Relaxed structures from a DFT study of these cases:
- a 2-atom Ag cluster on bare AlN(10-10)
- a single Ag adatom on bare AlN(10-10)
- a 3-atom Ag cluster on bare AlN(10-10)
- a 4-atom Ag cluster on bare AlN(10-10)

They can include metastable forms and reference structures, such as a clean host or a free molecule. Learned potentials proposed many of the starting structures, and made any amorphous part.

A slab (Ag3Al48N48, net moment 1 μB), relaxed in r2SCAN+rVV10 with the first 48 atoms held:
99
Lattice="10.556 0 0 -4.6852 8.7729 0 0 0 27.4" pbc="T T F"
N 8.3 0.931 2
N 0.482 2.393 2
N 3.22 3.856 2
N 5.958 5.318 2
N -1.861 6.78 2
N 0.877 8.242 2
Al 1.306 0.851 2.201
Al 4.044 2.313 2.201
Al 6.782 3.775 2.201
Al -1.037 5.237 2.201
Al 1.701 6.699 2.201
Al 4.439 8.161 2.201
Al 6.656 0.716 2.763
N 3.024 0.928 2.84
Al -1.162 2.178 2.763
N 5.762 2.39 2.84
Al 1.576 3.64 2.763
N -2.057 3.853 2.84
Al 4.313 5.102 2.763
N 0.681 5.315 2.84
Al -3.505 6.564 2.763
N 3.419 6.777 2.84
Al -0.767 8.026 2.763
N -4.399 8.239 2.84
N 6.92 0.221 4.64
N -0.898 1.683 4.64
N 1.84 3.146 4.64
N 4.577 4.608 4.64
N -3.241 6.07 4.64
N -0.503 7.532 4.64
Al -0.01 0.019 4.68
Al 2.728 1.482 4.68
Al 5.466 2.944 4.68
Al -2.352 4.406 4.68
Al 0.386 5.868 4.68
Al 3.124 7.33 4.68
Al 5.277 0.003 5.512
N 1.644 0.218 5.535
Al 8.015 1.465 5.512
N 4.381 1.681 5.535
Al 0.197 2.927 5.512
N 7.119 3.143 5.535
Al 2.935 4.389 5.512
N -0.699 4.605 5.535
Al 5.672 5.852 5.512
N 2.039 6.067 5.535
Al -2.146 7.314 5.512
N 4.776 7.529 5.535
Al 1.367 0.734 7.349
N 8.285 0.949 7.316
Al 4.105 2.193 7.344
N 0.462 2.407 7.327
Al 6.848 3.659 7.343
N 3.204 3.871 7.323
Al -0.973 5.122 7.35
N 5.953 5.34 7.322
Al 1.759 6.591 7.34
N -1.861 6.806 7.328
Al 4.496 8.054 7.341
N 0.87 8.263 7.314
Al 6.633 0.757 8.196
N 3.008 0.954 8.222
Al 9.356 2.204 8.197
N 5.744 2.424 8.203
Al 1.55 3.665 8.177
N -2.071 3.881 8.224
Al 4.3 5.128 8.162
N 0.678 5.339 8.226
Al -3.51 6.599 8.176
N 3.412 6.792 8.222
Al -0.767 8.073 8.198
N 6.136 8.255 8.227
N 6.926 0.207 9.975
N 9.65 1.655 10.022
N 1.839 3.112 10.021
N 4.59 4.586 10
N -3.214 6.051 10.021
Al 3.128 7.318 10.047
N -0.475 7.524 10.022
Al 0.019 0.005 10.084
Al 2.755 1.439 10.098
Al 5.491 2.894 10.062
Al 8.225 4.359 10.101
Al 0.385 5.838 10.083
Al 2.891 4.457 10.648
Al 5.639 5.93 10.646
Al 0.12 3.025 10.668
Al -2.181 7.432 10.67
Al 7.949 1.536 10.846
Al 5.251 0.102 10.853
N 1.653 0.193 10.869
N 4.388 1.688 10.856
N 7.11 3.133 10.857
N -0.682 4.585 10.868
N 2.066 6.022 10.884
N 4.796 7.485 10.883
Ag 1.537 7.297 12.708
Ag 4.057 8.652 12.719
Ag 6.423 1.17 13.093

A slab (Ag3Al48N48, net moment 1 μB), relaxed in r2SCAN+rVV10 with the first 48 atoms held:
99
Lattice="10.556 0 0 -4.6852 8.7729 0 0 0 27.4" pbc="T T F"
N 8.3 0.931 2
N 0.482 2.393 2
N 3.22 3.856 2
N 5.958 5.318 2
N -1.861 6.78 2
N 0.877 8.242 2
Al 1.306 0.851 2.201
Al 4.044 2.313 2.201
Al 6.782 3.775 2.201
Al -1.037 5.237 2.201
Al 1.701 6.699 2.201
Al 4.439 8.161 2.201
Al 6.656 0.716 2.763
N 3.024 0.928 2.84
Al -1.162 2.178 2.763
N 5.762 2.39 2.84
Al 1.576 3.64 2.763
N -2.057 3.853 2.84
Al 4.313 5.102 2.763
N 0.681 5.315 2.84
Al -3.505 6.564 2.763
N 3.419 6.777 2.84
Al -0.767 8.026 2.763
N -4.399 8.239 2.84
N 6.92 0.221 4.64
N -0.898 1.683 4.64
N 1.84 3.146 4.64
N 4.577 4.608 4.64
N -3.241 6.07 4.64
N -0.503 7.532 4.64
Al -0.01 0.019 4.68
Al 2.728 1.482 4.68
Al 5.466 2.944 4.68
Al -2.352 4.406 4.68
Al 0.386 5.868 4.68
Al 3.124 7.33 4.68
Al 5.277 0.003 5.512
N 1.644 0.218 5.535
Al 8.015 1.465 5.512
N 4.381 1.681 5.535
Al 0.197 2.927 5.512
N 7.119 3.143 5.535
Al 2.935 4.389 5.512
N -0.699 4.605 5.535
Al 5.672 5.852 5.512
N 2.039 6.067 5.535
Al -2.146 7.314 5.512
N 4.776 7.529 5.535
Al 1.373 0.734 7.344
N 8.284 0.947 7.323
Al 4.107 2.199 7.349
N 0.478 2.415 7.323
Al 6.84 3.667 7.341
N 3.22 3.881 7.327
Al -0.979 5.129 7.341
N 5.951 5.339 7.315
Al 1.761 6.583 7.349
N -1.875 6.797 7.315
Al 4.498 8.041 7.344
N 0.855 8.256 7.327
Al 6.63 0.739 8.176
N 3.011 0.957 8.223
Al -1.176 2.203 8.162
N 5.759 2.416 8.228
Al 1.57 3.675 8.176
N -2.064 3.867 8.222
Al 4.313 5.149 8.197
N 0.662 5.331 8.228
Al -3.527 6.605 8.195
N 3.402 6.804 8.223
Al -0.806 8.052 8.197
N -4.417 8.272 8.203
N 6.919 0.188 10.02
N -0.887 1.662 10.001
N 1.867 3.128 10.02
Al -2.348 4.397 10.047
N 4.605 4.601 10.02
N -3.234 6.057 9.975
N -0.513 7.505 10.02
Al 2.748 1.436 10.1
Al 5.463 2.914 10.083
Al 0.412 5.854 10.084
Al 3.15 7.288 10.1
Al -4.669 8.743 10.064
Al 7.97 1.535 10.647
Al 0.164 3.004 10.648
Al 5.199 0.101 10.669
Al 2.897 4.509 10.669
Al 5.647 5.95 10.848
Al -2.214 7.39 10.848
N 1.633 0.214 10.86
N 4.397 1.661 10.869
N 7.146 3.101 10.883
N -0.679 4.56 10.884
N 2.046 6.043 10.869
N 4.786 7.536 10.86
Ag 6.606 4.358 12.71
Ag -1.43 5.706 12.71
Ag 6.811 7.006 13.088

A slab (Ag3Al48N48, net moment 1 μB), relaxed in r2SCAN+rVV10 with the first 48 atoms held:
99
Lattice="10.556 0 0 -4.6852 8.7729 0 0 0 27.4" pbc="T T F"
N 8.3 0.931 2
N 0.482 2.393 2
N 3.22 3.856 2
N 5.958 5.318 2
N -1.861 6.78 2
N 0.877 8.242 2
Al 1.306 0.851 2.201
Al 4.044 2.313 2.201
Al 6.782 3.775 2.201
Al -1.037 5.237 2.201
Al 1.701 6.699 2.201
Al 4.439 8.161 2.201
Al 6.656 0.716 2.763
N 3.024 0.928 2.84
Al -1.162 2.178 2.763
N 5.762 2.39 2.84
Al 1.576 3.64 2.763
N -2.057 3.853 2.84
Al 4.313 5.102 2.763
N 0.681 5.315 2.84
Al -3.505 6.564 2.763
N 3.419 6.777 2.84
Al -0.767 8.026 2.763
N -4.399 8.239 2.84
N 6.92 0.221 4.64
N -0.898 1.683 4.64
N 1.84 3.146 4.64
N 4.577 4.608 4.64
N -3.241 6.07 4.64
N -0.503 7.532 4.64
Al -0.01 0.019 4.68
Al 2.728 1.482 4.68
Al 5.466 2.944 4.68
Al -2.352 4.406 4.68
Al 0.386 5.868 4.68
Al 3.124 7.33 4.68
Al 5.277 0.003 5.512
N 1.644 0.218 5.535
Al 8.015 1.465 5.512
N 4.381 1.681 5.535
Al 0.197 2.927 5.512
N 7.119 3.143 5.535
Al 2.935 4.389 5.512
N -0.699 4.605 5.535
Al 5.672 5.852 5.512
N 2.039 6.067 5.535
Al -2.146 7.314 5.512
N 4.776 7.529 5.535
Al 1.366 0.73 7.344
N 8.278 0.945 7.327
Al 4.11 2.196 7.344
N 0.466 2.408 7.322
Al 6.846 3.661 7.348
N 3.216 3.877 7.323
Al -0.978 5.129 7.34
N 5.958 5.343 7.327
Al 1.758 6.591 7.34
N -1.867 6.801 7.316
Al 4.498 8.044 7.349
N 0.863 8.259 7.316
Al 6.618 0.741 8.198
N 3.007 0.96 8.204
Al 9.368 2.201 8.176
N 5.749 2.419 8.222
Al 1.562 3.665 8.162
N -2.059 3.878 8.228
Al 4.308 5.137 8.176
N 0.674 5.329 8.222
Al -3.504 6.61 8.198
N 3.399 6.793 8.228
Al -0.789 8.067 8.198
N 6.14 8.265 8.223
N 6.909 0.193 10.022
N 9.657 1.648 10.019
N 1.852 3.123 10
N 4.607 4.589 10.019
Al 0.391 5.858 10.048
N -3.211 6.063 10.021
N -0.496 7.519 9.979
Al 2.755 1.432 10.064
Al 5.487 2.897 10.099
Al 8.202 4.375 10.083
Al 3.15 7.314 10.083
Al -4.668 8.748 10.099
Al 0.153 2.993 10.647
Al 2.904 4.462 10.647
Al 7.937 1.561 10.669
Al 5.636 5.97 10.669
Al 5.209 0.08 10.852
N 1.652 0.225 10.858
N 4.372 1.678 10.858
N 7.136 3.123 10.869
N -0.671 4.559 10.882
N 2.061 6.018 10.883
Al -2.172 7.413 10.852
N 4.784 7.504 10.869
Ag -1.211 5.805 12.709
Ag 1.321 7.158 12.708
Ag -0.992 8.44 13.117

A slab (Ag3Al48N48, net moment 1 μB), relaxed in r2SCAN+rVV10 with the first 48 atoms held:
99
Lattice="10.556 0 0 -4.6852 8.7729 0 0 0 27.4" pbc="T T F"
N 8.3 0.931 2
N 0.482 2.393 2
N 3.22 3.856 2
N 5.958 5.318 2
N -1.861 6.78 2
N 0.877 8.242 2
Al 1.306 0.851 2.201
Al 4.044 2.313 2.201
Al 6.782 3.775 2.201
Al -1.037 5.237 2.201
Al 1.701 6.699 2.201
Al 4.439 8.161 2.201
Al 6.656 0.716 2.763
N 3.024 0.928 2.84
Al -1.162 2.178 2.763
N 5.762 2.39 2.84
Al 1.576 3.64 2.763
N -2.057 3.853 2.84
Al 4.313 5.102 2.763
N 0.681 5.315 2.84
Al -3.505 6.564 2.763
N 3.419 6.777 2.84
Al -0.767 8.026 2.763
N -4.399 8.239 2.84
N 6.92 0.221 4.64
N -0.898 1.683 4.64
N 1.84 3.146 4.64
N 4.577 4.608 4.64
N -3.241 6.07 4.64
N -0.503 7.532 4.64
Al -0.01 0.019 4.68
Al 2.728 1.482 4.68
Al 5.466 2.944 4.68
Al -2.352 4.406 4.68
Al 0.386 5.868 4.68
Al 3.124 7.33 4.68
Al 5.277 0.003 5.512
N 1.644 0.218 5.535
Al 8.015 1.465 5.512
N 4.381 1.681 5.535
Al 0.197 2.927 5.512
N 7.119 3.143 5.535
Al 2.935 4.389 5.512
N -0.699 4.605 5.535
Al 5.672 5.852 5.512
N 2.039 6.067 5.535
Al -2.146 7.314 5.512
N 4.776 7.529 5.535
Al 1.367 0.738 7.345
N 8.29 0.95 7.319
Al 4.102 2.196 7.342
N 0.465 2.412 7.331
Al 6.842 3.663 7.336
N 3.208 3.876 7.327
Al -0.972 5.124 7.342
N 5.947 5.337 7.317
Al 1.761 6.586 7.345
N -1.872 6.801 7.327
Al 4.497 8.052 7.337
N 0.871 8.265 7.331
Al 6.654 0.754 8.2
N 3.009 0.953 8.224
Al 9.363 2.2 8.201
N 5.752 2.413 8.204
Al 1.555 3.672 8.186
N 8.486 3.873 8.204
Al 4.303 5.143 8.185
N 0.669 5.341 8.224
Al 7.023 6.596 8.185
N 3.41 6.806 8.214
Al -0.782 8.061 8.186
N 6.137 8.263 8.215
N 6.95 0.214 10.028
N 9.647 1.655 10.03
Al 5.456 2.903 10.037
N 1.848 3.118 10.035
Al -2.312 4.392 10.037
N 4.589 4.588 9.999
N -3.231 6.05 9.999
N -0.485 7.51 10.035
Al 2.747 1.444 10.105
Al 0.407 5.832 10.105
Al 3.13 7.291 10.061
Al -4.666 8.766 10.062
Al 5.237 0.117 10.673
Al 0.125 3.025 10.672
Al 2.884 4.5 10.662
Al -2.209 7.418 10.662
N 7.122 3.137 10.796
Al 5.662 5.87 10.839
N 4.808 7.469 10.838
N 1.648 0.192 10.864
Al 7.984 1.52 10.915
N 4.4 1.663 10.861
N -0.694 4.579 10.86
N 2.059 6.049 10.864
Ag 6.565 4.189 12.667
Ag 4.265 8.473 12.675
Ag 7.78 1.831 13.567

A slab (Ag3Al48N48, net moment 1 μB), relaxed in r2SCAN+rVV10 with the first 48 atoms held:
99
Lattice="10.556 0 0 -4.6852 8.7729 0 0 0 27.4" pbc="T T F"
N 8.3 0.931 2
N 0.482 2.393 2
N 3.22 3.856 2
N 5.958 5.318 2
N -1.861 6.78 2
N 0.877 8.242 2
Al 1.306 0.851 2.201
Al 4.044 2.313 2.201
Al 6.782 3.775 2.201
Al -1.037 5.237 2.201
Al 1.701 6.699 2.201
Al 4.439 8.161 2.201
Al 6.656 0.716 2.763
N 3.024 0.928 2.84
Al -1.162 2.178 2.763
N 5.762 2.39 2.84
Al 1.576 3.64 2.763
N -2.057 3.853 2.84
Al 4.313 5.102 2.763
N 0.681 5.315 2.84
Al -3.505 6.564 2.763
N 3.419 6.777 2.84
Al -0.767 8.026 2.763
N -4.399 8.239 2.84
N 6.92 0.221 4.64
N -0.898 1.683 4.64
N 1.84 3.146 4.64
N 4.577 4.608 4.64
N -3.241 6.07 4.64
N -0.503 7.532 4.64
Al -0.01 0.019 4.68
Al 2.728 1.482 4.68
Al 5.466 2.944 4.68
Al -2.352 4.406 4.68
Al 0.386 5.868 4.68
Al 3.124 7.33 4.68
Al 5.277 0.003 5.512
N 1.644 0.218 5.535
Al 8.015 1.465 5.512
N 4.381 1.681 5.535
Al 0.197 2.927 5.512
N 7.119 3.143 5.535
Al 2.935 4.389 5.512
N -0.699 4.605 5.535
Al 5.672 5.852 5.512
N 2.039 6.067 5.535
Al -2.146 7.314 5.512
N 4.776 7.529 5.535
Al 1.368 0.736 7.347
N 8.293 0.951 7.328
Al 4.104 2.201 7.341
N 0.473 2.414 7.319
Al 6.842 3.659 7.349
N 3.211 3.874 7.31
Al -0.976 5.119 7.348
N 5.946 5.337 7.318
Al 1.763 6.584 7.343
N -1.874 6.796 7.327
Al 4.502 8.044 7.349
N 0.868 8.26 7.324
Al 6.642 0.745 8.177
N 3.022 0.949 8.222
Al -1.173 2.214 8.185
N 5.745 2.404 8.225
Al 1.563 3.682 8.177
N -2.071 3.877 8.226
Al 4.287 5.137 8.176
N 0.668 5.347 8.219
Al 7.028 6.594 8.185
N 3.398 6.805 8.223
Al -0.784 8.055 8.175
N -4.411 8.264 8.225
N 6.931 0.2 10.027
N -0.88 1.664 10.031
N 1.853 3.128 9.97
N 4.592 4.589 9.968
N 7.324 6.045 10.031
N -0.492 7.511 10.024
Al 2.724 1.456 10.071
Al 5.49 2.933 10.08
Al -2.33 4.372 10.106
Al 0.405 5.826 10.087
Al 3.146 7.29 10.095
Al 5.877 8.756 10.105
Al 5.221 0.107 10.663
Al 7.959 1.585 10.665
Al 0.163 3.043 10.673
Al 5.598 5.947 10.673
Al -2.213 7.429 10.664
Al 2.924 4.429 10.802
N 1.658 0.206 10.863
N 4.387 1.665 10.903
N 7.124 3.123 10.866
N -0.68 4.584 10.864
N 2.043 6.05 10.879
N 4.784 7.504 10.864
Ag 3.635 2.858 12.764
Ag 2.254 5.234 13.077
Ag 2.565 3.652 15.146

A slab (Ag3Al48N48, net moment 1 μB), relaxed in PBEsol with the first 48 atoms held:
99
Lattice="10.556 0 0 -4.6852 8.7729 0 0 0 27.4" pbc="T T F"
N 8.3 0.931 2
N 0.482 2.393 2
N 3.22 3.856 2
N 5.958 5.318 2
N -1.861 6.78 2
N 0.877 8.242 2
Al 1.306 0.851 2.201
Al 4.044 2.313 2.201
Al 6.782 3.775 2.201
Al -1.037 5.237 2.201
Al 1.701 6.699 2.201
Al 4.439 8.161 2.201
Al 6.656 0.716 2.763
N 3.024 0.928 2.84
Al -1.162 2.178 2.763
N 5.762 2.39 2.84
Al 1.576 3.64 2.763
N -2.057 3.853 2.84
Al 4.313 5.102 2.763
N 0.681 5.315 2.84
Al -3.505 6.564 2.763
N 3.419 6.777 2.84
Al -0.767 8.026 2.763
N -4.399 8.239 2.84
N 6.92 0.221 4.64
N -0.898 1.683 4.64
N 1.84 3.146 4.64
N 4.577 4.608 4.64
N -3.241 6.07 4.64
N -0.503 7.532 4.64
Al -0.01 0.019 4.68
Al 2.728 1.482 4.68
Al 5.466 2.944 4.68
Al -2.352 4.406 4.68
Al 0.386 5.868 4.68
Al 3.124 7.33 4.68
Al 5.277 0.003 5.512
N 1.644 0.218 5.535
Al 8.015 1.465 5.512
N 4.381 1.681 5.535
Al 0.197 2.927 5.512
N 7.119 3.143 5.535
Al 2.935 4.389 5.512
N -0.699 4.605 5.535
Al 5.672 5.852 5.512
N 2.039 6.067 5.535
Al -2.146 7.314 5.512
N 4.776 7.529 5.535
Al 1.373 0.734 7.349
N 8.283 0.947 7.327
N 0.479 2.416 7.327
Al 6.841 3.666 7.348
N 3.221 3.882 7.331
Al -0.979 5.127 7.348
N 5.951 5.34 7.318
N -1.876 6.797 7.319
Al 4.498 8.04 7.349
N 0.854 8.256 7.331
Al 4.109 2.197 7.356
Al 1.76 6.58 7.356
Al 6.63 0.737 8.188
N 3.01 0.958 8.236
Al -1.175 2.201 8.174
N 5.759 2.418 8.244
Al 1.572 3.674 8.188
N -2.064 3.868 8.24
Al 4.315 5.148 8.209
N 0.659 5.332 8.244
Al -3.526 6.604 8.206
N 3.401 6.805 8.236
Al -0.806 8.05 8.209
N -4.418 8.273 8.215
N 6.917 0.183 10.032
N -0.885 1.659 10.013
N 1.873 3.127 10.032
N 4.611 4.604 10.034
N -3.235 6.059 9.987
N -0.518 7.502 10.034
Al 2.751 1.432 10.115
Al 5.463 2.912 10.103
Al -2.347 4.397 10.07
Al 0.414 5.853 10.103
Al 3.151 7.284 10.115
Al -4.666 8.739 10.079
Al 5.195 0.1 10.686
Al 7.971 1.528 10.664
Al 0.169 2.999 10.665
Al 2.9 4.511 10.686
N 1.629 0.223 10.894
N 4.394 1.665 10.903
N 7.145 3.098 10.919
N -0.676 4.559 10.92
N 2.045 6.048 10.903
Al 5.65 5.952 10.876
Al -2.217 7.388 10.876
N 4.781 7.543 10.894
Ag 6.621 4.355 12.698
Ag -1.432 5.693 12.699
Ag 6.825 6.982 13.102

A slab (Ag3Al48N48, net moment 1 μB), relaxed in rev-vdW-DF2 with the first 48 atoms held:
99
Lattice="10.556 0 0 -4.6852 8.7729 0 0 0 27.4" pbc="T T F"
N 8.3 0.931 2
N 0.482 2.393 2
N 3.22 3.856 2
N 5.958 5.318 2
N -1.861 6.78 2
N 0.877 8.242 2
Al 1.306 0.851 2.201
Al 4.044 2.313 2.201
Al 6.782 3.775 2.201
Al -1.037 5.237 2.201
Al 1.701 6.699 2.201
Al 4.439 8.161 2.201
Al 6.656 0.716 2.763
N 3.024 0.928 2.84
Al -1.162 2.178 2.763
N 5.762 2.39 2.84
Al 1.576 3.64 2.763
N -2.057 3.853 2.84
Al 4.313 5.102 2.763
N 0.681 5.315 2.84
Al -3.505 6.564 2.763
N 3.419 6.777 2.84
Al -0.767 8.026 2.763
N -4.399 8.239 2.84
N 6.92 0.221 4.64
N -0.898 1.683 4.64
N 1.84 3.146 4.64
N 4.577 4.608 4.64
N -3.241 6.07 4.64
N -0.503 7.532 4.64
Al -0.01 0.019 4.68
Al 2.728 1.482 4.68
Al 5.466 2.944 4.68
Al -2.352 4.406 4.68
Al 0.386 5.868 4.68
Al 3.124 7.33 4.68
Al 5.277 0.003 5.512
N 1.644 0.218 5.535
Al 8.015 1.465 5.512
N 4.381 1.681 5.535
Al 0.197 2.927 5.512
N 7.119 3.143 5.535
Al 2.935 4.389 5.512
N -0.699 4.605 5.535
Al 5.672 5.852 5.512
N 2.039 6.067 5.535
Al -2.146 7.314 5.512
N 4.776 7.529 5.535
N 8.284 0.948 7.332
N 0.478 2.416 7.332
N 3.22 3.883 7.337
N 5.951 5.341 7.326
N -1.876 6.798 7.326
N 0.854 8.257 7.337
Al 1.374 0.732 7.356
Al 4.109 2.197 7.361
Al 6.841 3.665 7.354
Al -0.979 5.127 7.354
Al 1.761 6.581 7.361
Al 4.499 8.039 7.356
Al 6.631 0.737 8.201
N 3.011 0.958 8.248
Al -1.175 2.202 8.187
Al 1.572 3.673 8.201
Al 4.314 5.146 8.222
Al -3.525 6.601 8.223
N 3.401 6.804 8.248
Al -0.804 8.05 8.222
N -4.417 8.271 8.228
N 5.759 2.417 8.254
N -2.065 3.869 8.251
N 0.66 5.332 8.254
N 6.918 0.184 10.049
N -0.885 1.658 10.03
N 1.871 3.126 10.049
N -3.234 6.057 10.016
Al 2.752 1.433 10.132
Al 5.466 2.911 10.118
Al -2.346 4.394 10.088
N 4.609 4.601 10.053
Al 0.413 5.849 10.118
Al 3.15 7.284 10.132
N -0.516 7.502 10.053
Al -4.667 8.739 10.096
Al 5.201 0.093 10.724
Al 7.975 1.522 10.702
Al 0.171 2.992 10.703
Al 2.902 4.503 10.724
N 1.632 0.219 10.909
N 4.397 1.662 10.92
N 7.147 3.097 10.936
N -0.677 4.557 10.935
Al 5.65 5.947 10.904
N 2.045 6.044 10.92
Al -2.213 7.386 10.904
N 4.783 7.539 10.909
Ag 6.585 4.341 12.778
Ag -1.4 5.714 12.778
Ag -3.739 6.999 13.182

A slab (Ag3Al48N48, net moment 1 μB), relaxed in PBEsol with the first 48 atoms held:
99
Lattice="10.556 0 0 -4.6852 8.7729 0 0 0 27.4" pbc="T T F"
N 8.3 0.931 2
N 0.482 2.393 2
N 3.22 3.856 2
N 5.958 5.318 2
N -1.861 6.78 2
N 0.877 8.242 2
Al 1.306 0.851 2.201
Al 4.044 2.313 2.201
Al 6.782 3.775 2.201
Al -1.037 5.237 2.201
Al 1.701 6.699 2.201
Al 4.439 8.161 2.201
Al 6.656 0.716 2.763
N 3.024 0.928 2.84
Al -1.162 2.178 2.763
N 5.762 2.39 2.84
Al 1.576 3.64 2.763
N -2.057 3.853 2.84
Al 4.313 5.102 2.763
N 0.681 5.315 2.84
Al -3.505 6.564 2.763
N 3.419 6.777 2.84
Al -0.767 8.026 2.763
N -4.399 8.239 2.84
N 6.92 0.221 4.64
N -0.898 1.683 4.64
N 1.84 3.146 4.64
N 4.577 4.608 4.64
N -3.241 6.07 4.64
N -0.503 7.532 4.64
Al -0.01 0.019 4.68
Al 2.728 1.482 4.68
Al 5.466 2.944 4.68
Al -2.352 4.406 4.68
Al 0.386 5.868 4.68
Al 3.124 7.33 4.68
Al 5.277 0.003 5.512
N 1.644 0.218 5.535
Al 8.015 1.465 5.512
N 4.381 1.681 5.535
Al 0.197 2.927 5.512
N 7.119 3.143 5.535
Al 2.935 4.389 5.512
N -0.699 4.605 5.535
Al 5.672 5.852 5.512
N 2.039 6.067 5.535
Al -2.146 7.314 5.512
N 4.776 7.529 5.535
N 8.293 0.953 7.333
Al 4.105 2.2 7.348
N 0.473 2.414 7.322
N 3.21 3.875 7.313
N 5.945 5.337 7.322
Al 1.763 6.584 7.348
N -1.875 6.798 7.332
N 0.867 8.261 7.328
Al 1.369 0.735 7.354
Al 6.841 3.657 7.356
Al -0.976 5.119 7.354
Al 4.502 8.044 7.356
Al 6.643 0.743 8.19
N 3.023 0.949 8.238
Al -1.171 2.214 8.198
N 5.744 2.403 8.242
Al 1.562 3.681 8.184
N 8.484 3.878 8.24
Al 4.288 5.137 8.185
N 0.668 5.35 8.235
Al 7.027 6.592 8.198
N 3.395 6.806 8.239
Al -0.782 8.052 8.188
N -4.412 8.266 8.239
N 6.932 0.197 10.043
N -0.877 1.663 10.045
N 1.853 3.127 9.977
N 4.593 4.589 9.977
N 7.323 6.042 10.044
N -0.49 7.509 10.039
Al 2.724 1.454 10.091
Al 5.491 2.932 10.1
Al -2.328 4.369 10.122
Al 0.408 5.822 10.106
Al 3.147 7.285 10.115
Al 5.879 8.752 10.121
Al 5.219 0.11 10.681
Al 7.96 1.586 10.68
Al 0.166 3.045 10.694
Al 5.596 5.946 10.698
Al -2.215 7.429 10.679
Al 2.927 4.423 10.812
N 1.655 0.21 10.899
N 7.122 3.128 10.902
N -0.684 4.589 10.899
N 2.042 6.052 10.928
N 4.782 7.509 10.899
N 4.382 1.674 10.952
Ag 3.627 2.854 12.754
Ag 2.258 5.209 13.075
Ag 2.639 3.666 15.146

A slab (Ag3Al48N48, net moment 1 μB), relaxed in rev-vdW-DF2 with the first 48 atoms held:
99
Lattice="10.556 0 0 -4.6852 8.7729 0 0 0 27.4" pbc="T T F"
N 8.3 0.931 2
N 0.482 2.393 2
N 3.22 3.856 2
N 5.958 5.318 2
N -1.861 6.78 2
N 0.877 8.242 2
Al 1.306 0.851 2.201
Al 4.044 2.313 2.201
Al 6.782 3.775 2.201
Al -1.037 5.237 2.201
Al 1.701 6.699 2.201
Al 4.439 8.161 2.201
Al 6.656 0.716 2.763
N 3.024 0.928 2.84
Al -1.162 2.178 2.763
N 5.762 2.39 2.84
Al 1.576 3.64 2.763
N -2.057 3.853 2.84
Al 4.313 5.102 2.763
N 0.681 5.315 2.84
Al -3.505 6.564 2.763
N 3.419 6.777 2.84
Al -0.767 8.026 2.763
N -4.399 8.239 2.84
N 6.92 0.221 4.64
N -0.898 1.683 4.64
N 1.84 3.146 4.64
N 4.577 4.608 4.64
N -3.241 6.07 4.64
N -0.503 7.532 4.64
Al -0.01 0.019 4.68
Al 2.728 1.482 4.68
Al 5.466 2.944 4.68
Al -2.352 4.406 4.68
Al 0.386 5.868 4.68
Al 3.124 7.33 4.68
Al 5.277 0.003 5.512
N 1.644 0.218 5.535
Al 8.015 1.465 5.512
N 4.381 1.681 5.535
Al 0.197 2.927 5.512
N 7.119 3.143 5.535
Al 2.935 4.389 5.512
N -0.699 4.605 5.535
Al 5.672 5.852 5.512
N 2.039 6.067 5.535
Al -2.146 7.314 5.512
N 4.776 7.529 5.535
N 8.292 0.953 7.338
N 0.473 2.415 7.33
N 3.21 3.875 7.32
N 5.945 5.338 7.329
N -1.875 6.798 7.338
N 0.867 8.261 7.334
Al 1.369 0.735 7.36
Al 4.105 2.199 7.354
Al 6.842 3.658 7.361
Al -0.976 5.118 7.36
Al 1.763 6.583 7.355
Al 4.503 8.044 7.362
Al 6.642 0.743 8.202
N 3.02 0.951 8.249
Al -1.173 2.213 8.21
Al 1.564 3.68 8.201
Al 4.288 5.135 8.201
N 0.667 5.349 8.245
Al 7.028 6.592 8.211
N 3.397 6.807 8.249
Al -0.783 8.053 8.201
N 5.744 2.405 8.252
N 8.484 3.878 8.252
N -4.412 8.266 8.252
N 1.856 3.127 10.003
N 4.592 4.587 9.999
N 6.933 0.197 10.059
Al 2.726 1.452 10.107
N -0.878 1.661 10.061
Al 5.492 2.929 10.114
Al -2.328 4.369 10.142
Al 0.407 5.821 10.12
N 7.323 6.042 10.063
Al 3.149 7.286 10.129
N -0.491 7.507 10.056
Al 5.878 8.751 10.141
Al 5.225 0.098 10.721
Al 7.963 1.578 10.72
Al 0.167 3.037 10.726
Al 5.601 5.938 10.735
Al -2.21 7.421 10.72
N 1.657 0.207 10.916
N 7.124 3.124 10.918
Al 2.929 4.421 10.854
N -0.681 4.585 10.917
N 2.044 6.049 10.931
N 4.784 7.505 10.918
N 4.387 1.666 10.958
Ag 3.644 2.859 12.825
Ag 2.244 5.257 13.132
Ag 2.548 3.664 15.23
